Relaxed point defects in GeFe3 (Pm-3m)

Each is one defect in a periodic cell, named by the atoms that it adds and removes. Nearby atoms may have rearranged, and its site needn't be the most stable one. Unless it was free, the lattice is the bulk crystal's, which may come from another functional.

One interstitial H atom (Fe27Ge9H, net moment 70.5 μB), relaxed in r2SCAN with the lattice free:
37
Lattice="11.0172 -3.6796 7.3484 3.6796 -7.3484 11.0172 11.0226 -11.0226 11.0226" pbc="T T T"
Fe 5.517 -3.681 5.511
Ge 7.347 -7.346 7.353
Fe 5.517 -5.514 7.352
Fe 9.191 -7.35 9.174
Fe 7.355 -5.513 9.179
Fe 11.021 -5.515 9.179
Fe 9.196 -9.193 11.005
Ge 7.366 -7.361 11.005
Ge 11.019 -7.347 11.007
Fe 7.37 -9.188 12.848
Fe 10.994 -9.192 12.85
Fe 12.868 -11.065 12.855
H 12.865 -9.193 12.853
Fe 14.736 -9.195 12.856
Fe 12.868 -12.865 14.69
Ge 7.37 -11.018 14.68
Ge 11.022 -11.037 14.695
Ge 14.711 -11.04 14.699
Fe 9.201 -9.193 14.691
Fe 12.867 -9.196 14.724
Fe 12.867 -14.665 16.525
Fe 11.023 -12.867 16.527
Fe 14.709 -12.872 16.527
Fe 18.376 -12.873 16.527
Fe 12.865 -11.041 16.522
Fe 16.539 -11.037 16.532
Ge 14.712 -14.693 18.371
Ge 18.376 -14.705 18.364
Fe 12.864 -12.867 18.36
Fe 16.545 -12.867 18.364
Ge 14.697 -11.042 18.352
Fe 14.708 -16.539 20.199
Fe 16.544 -14.694 20.201
Fe 20.213 -14.705 20.195
Fe 16.543 -16.538 21.999
Fe 20.209 -16.542 22.032
Fe 20.216 -18.379 23.873
